Relaxed structures from a DFT study of MoOCl4 (P-1)

They can include metastable forms and reference structures, such as a clean host or a free molecule. Learned potentials proposed many of the starting structures, and made any amorphous part.

A crystal (MoOCl4), relaxed in rev-vdW-DF2:
{"group": "P-1", "cell": {"a": 6.165, "b": 6.909, "c": 7.326, "alpha": 104.06, "beta": 107.86, "gamma": 90.74}, "sites": [["Cl", "2i", 0.1718, 0.8946, 0.675], ["Cl", "2i", 0.1886, 0.8502, 0.1031], ["Cl", "2i", 0.3408, 0.3158, 0.0704], ["Cl", "2i", 0.3659, 0.2646, 0.5031], ["Mo", "2i", 0.0759, 0.271, 0.2226], ["O", "2i", 0.001, 0.5036, 0.2774]]}
